Relaxed structures from a DFT study of the asymmetric 56° grain boundary (-1 1 -10)/(1 0 1) in C11b MoSi2

They can include metastable forms and reference structures, such as a clean host or a free molecule. Learned potentials proposed many of the starting structures, and made any amorphous part.

A form of the boundary (84 Mo and 168 Si atoms), relaxed in r2SCAN:
252
Lattice="9.0533 0 -0.0066 4.5134 11.9654 -0.0026 -2.6244 1.1633 31.8904" pbc="T T T"
Mo 0 0 0
Si 2.256 4.701 0.245
Si 6.781 4.698 0.243
Si 4.517 9.407 0.488
Si 9.049 9.407 0.481
Mo 2.253 2.138 0.715
Mo 6.79 2.127 0.713
Si 4.52 6.835 0.993
Si 9.043 6.843 1.003
Si 11.309 11.538 1.218
Si 6.78 11.551 1.236
Mo 9.044 4.261 1.444
Mo 4.519 4.281 1.46
Si 6.788 8.982 1.761
Si 11.31 8.957 1.752
Si 4.519 1.719 1.93
Si 9.051 1.707 1.946
Mo 2.259 6.401 2.212
Mo 6.775 6.423 2.206
Si 4.529 11.086 2.474
Si 9.048 11.096 2.467
Si 2.246 3.85 2.69
Si 6.78 3.855 2.683
Mo 4.502 8.541 2.952
Mo 9.058 8.572 2.983
Si 2.238 1.31 3.231
Si 6.79 1.317 3.183
Si 9.044 5.926 3.381
Si 4.516 5.975 3.441
Mo 6.806 10.711 3.728
Mo 11.331 10.649 3.797
Si 9.05 3.419 3.929
Si 4.472 3.475 3.919
Si 11.322 8.11 4.246
Si 6.785 8.167 4.204
Mo 4.504 0.906 4.301
Mo -0.003 0.804 4.439
Si 2.258 5.508 4.749
Si 6.776 5.595 4.7
Si 4.58 10.267 4.899
Si 9.048 10.45 4.97
Mo 6.774 3.036 5.097
Mo 2.261 2.994 5.195
Si 9.061 7.512 5.27
Si 4.522 7.593 5.365
Si 6.703 0.446 5.53
Si 2.346 0.495 5.804
Mo 8.983 5.105 5.794
Mo 4.553 5.116 5.941
Si 4.625 2.513 6.151
Si 8.896 2.438 6.259
Si 11.103 9.713 6.457
Mo 6.81 7.37 6.581
Mo 2.167 7.136 6.666
Si 7.431 10.123 6.796
Si 4.441 11.963 7.019
Si 5.163 9.404 7.115
Si 6.897 4.983 7.266
Si 9.074 8.36 7.462
Si 2.862 2.352 7.633
Si 6.195 0.813 7.727
Si 4.49 7.03 7.843
Si 9.505 3.885 7.894
Mo 5.413 3.149 8.436
Mo 2.681 4.704 8.469
Mo 9.446 10.611 8.517
Mo 6.595 12.025 8.462
Mo 8.877 6.146 8.627
Mo 3.219 9.179 8.638
Mo 8.354 1.724 8.696
Si 4.296 0.964 9.403
Si 7.646 4.036 9.512
Si 2.069 7.052 9.455
Si 11.737 11.472 9.515
Si 1.513 2.474 9.62
Si 4.878 5.428 9.566
Si 5.385 10.012 9.608
Si 8.28 8.455 9.667
Si 3.776 3.358 10.448
Si 7.716 10.813 10.421
Si 6.581 1.874 10.484
Si 0.947 4.895 10.53
Si 7.155 6.394 10.474
Si 4.368 7.842 10.475
Si 10.55 9.357 10.475
Si 4.902 12.323 10.481
Mo 2.645 1.213 11.473
Mo 8.869 2.729 11.532
Mo 6.014 4.215 11.48
Mo 3.205 5.704 11.484
Mo 9.434 7.208 11.534
Mo 6.577 8.7 11.5
Mo 3.757 10.204 11.538
Mo 9.967 11.688 11.472
Si 7.715 0.567 12.477
Si 4.894 2.055 12.465
Si 2.068 3.555 12.483
Si 8.276 5.061 12.477
Si 5.45 6.559 12.487
Si 2.629 8.044 12.469
Si 8.854 9.55 12.481
Si 6.011 11.046 12.481
Si 8.295 11.913 13.447
Si 0.942 1.448 13.457
Si 7.167 2.943 13.461
Si 4.332 4.438 13.467
Si 1.516 5.934 13.469
Si 7.738 7.423 13.465
Si 4.878 8.927 13.47
Si 11.111 10.429 13.458
Mo 6.024 0.796 14.45
Mo 3.203 2.288 14.45
Mo 7.148 9.765 14.442
Mo 0.373 3.789 14.461
Mo 6.589 5.28 14.451
Mo 3.762 6.774 14.46
Mo 9.986 8.277 14.46
Mo 4.324 11.27 14.465
Si -0.765 1.637 15.447
Si 5.459 3.131 15.449
Si 8.85 6.124 15.449
Si 6.017 7.62 15.446
Si 9.407 10.613 15.448
Si 6.578 12.107 15.444
Si 2.625 4.626 15.453
Si 3.182 9.119 15.45
Si 4.364 1.021 16.437
Si 1.536 2.516 16.434
Si 7.761 4.009 16.431
Si 4.925 5.509 16.435
Si 2.092 7.005 16.432
Si 8.318 8.502 16.428
Si 5.484 9.998 16.433
Si 11.708 11.492 16.434
Mo 6.618 1.859 17.416
Mo 3.794 3.363 17.44
Mo 0.956 4.851 17.421
Mo 7.18 6.355 17.421
Mo 4.353 7.849 17.43
Mo 10.569 9.34 17.421
Mo 7.739 10.84 17.431
Mo 4.918 12.333 17.432
Si 2.647 1.216 18.435
Si -0.168 2.7 18.423
Si 6.064 4.201 18.411
Si 3.204 5.705 18.416
Si 9.426 7.195 18.412
Si 6.61 8.691 18.415
Si 3.776 10.185 18.42
Si 10 11.681 18.424
Si 4.931 2.082 19.4
Si 2.088 3.579 19.4
Si 8.313 5.085 19.413
Si 5.493 6.57 19.394
Si 2.666 8.068 19.404
Si 8.874 9.574 19.398
Si 6.048 11.074 19.416
Si 3.227 12.561 19.404
Mo 7.185 2.925 20.344
Mo 1.508 5.92 20.347
Mo 2.074 10.4 20.349
Mo 0.975 1.44 20.41
Mo 4.366 4.429 20.381
Mo 7.737 7.424 20.397
Mo 4.928 8.913 20.401
Mo 8.297 11.916 20.409
Si 6.04 0.806 21.4
Si 0.392 3.772 21.406
Si 6.574 5.286 21.406
Si 3.788 6.735 21.407
Si 9.995 8.234 21.351
Si 7.167 9.77 21.433
Si 4.361 11.255 21.398
Si 3.226 2.316 21.46
Si 2.663 4.673 22.214
Si 5.557 3.117 22.273
Si 6.064 7.7 22.315
Si 9.43 10.655 22.261
Si -0.795 1.656 22.366
Si 8.873 6.076 22.426
Si 3.296 9.093 22.369
Si 6.647 12.164 22.479
Mo 7.724 3.95 23.244
Mo 2.588 11.405 23.185
Mo 2.065 6.983 23.254
Mo 4.347 1.103 23.42
Mo 1.497 2.518 23.365
Mo 8.261 8.425 23.412
Mo 5.53 9.979 23.445
Si 6.452 6.099 24.038
Si 1.438 9.244 23.987
Si 8.08 10.776 24.248
Si 4.748 12.315 24.154
Si 1.868 4.769 24.419
Si 4.045 8.146 24.616
Si 5.78 3.725 24.766
Si 6.502 1.165 24.862
Si 3.511 3.005 25.085
Mo 8.775 5.992 25.216
Mo 4.132 5.759 25.3
Si -0.161 3.416 25.425
Si 2.047 10.691 25.623
Si 6.318 10.616 25.73
Mo 6.39 8.012 25.94
Mo 1.96 8.023 26.087
Si 8.597 12.634 26.078
Si 4.24 12.682 26.351
Si 6.42 5.536 26.516
Si 1.881 5.617 26.611
Mo 8.682 10.134 26.686
Mo 4.169 10.093 26.784
Si 1.894 2.679 26.912
Si 6.362 2.861 26.983
Si 8.684 7.621 27.132
Si 4.166 7.534 27.181
Mo 10.946 12.325 27.443
Si -0.379 5.019 27.635
Mo 6.438 12.223 27.581
Si 4.158 4.962 27.677
Si 1.892 9.71 27.953
Si 6.47 9.653 27.962
Mo -0.389 2.48 28.085
Mo 4.136 2.418 28.153
Si 6.427 7.153 28.44
Si 1.898 7.203 28.5
Si 4.152 11.811 28.698
Si 8.704 11.819 28.65
Mo 1.884 4.557 28.898
Mo 6.44 4.587 28.929
Si 4.163 9.274 29.198
Si 8.696 9.279 29.191
Si 1.894 2.033 29.415
Si 6.413 2.043 29.407
Mo 4.168 6.706 29.676
Mo 8.683 6.728 29.67
Si 1.892 11.422 29.935
Si 6.423 11.409 29.951
Si 4.154 4.147 30.121
Si -0.368 4.172 30.129
Mo 6.424 8.848 30.421
Mo 1.899 8.868 30.437
Si 4.163 1.577 30.645
Si -0.366 1.591 30.663
Si 1.899 6.285 30.878
Si 6.422 6.294 30.889
Mo 4.152 11.002 31.168
Mo 8.689 10.99 31.167
Si 1.894 3.722 31.4
Si 6.425 3.722 31.393
Si 4.161 8.43 31.638
Si 8.686 8.428 31.637
Mo 1.902 1.163 31.884
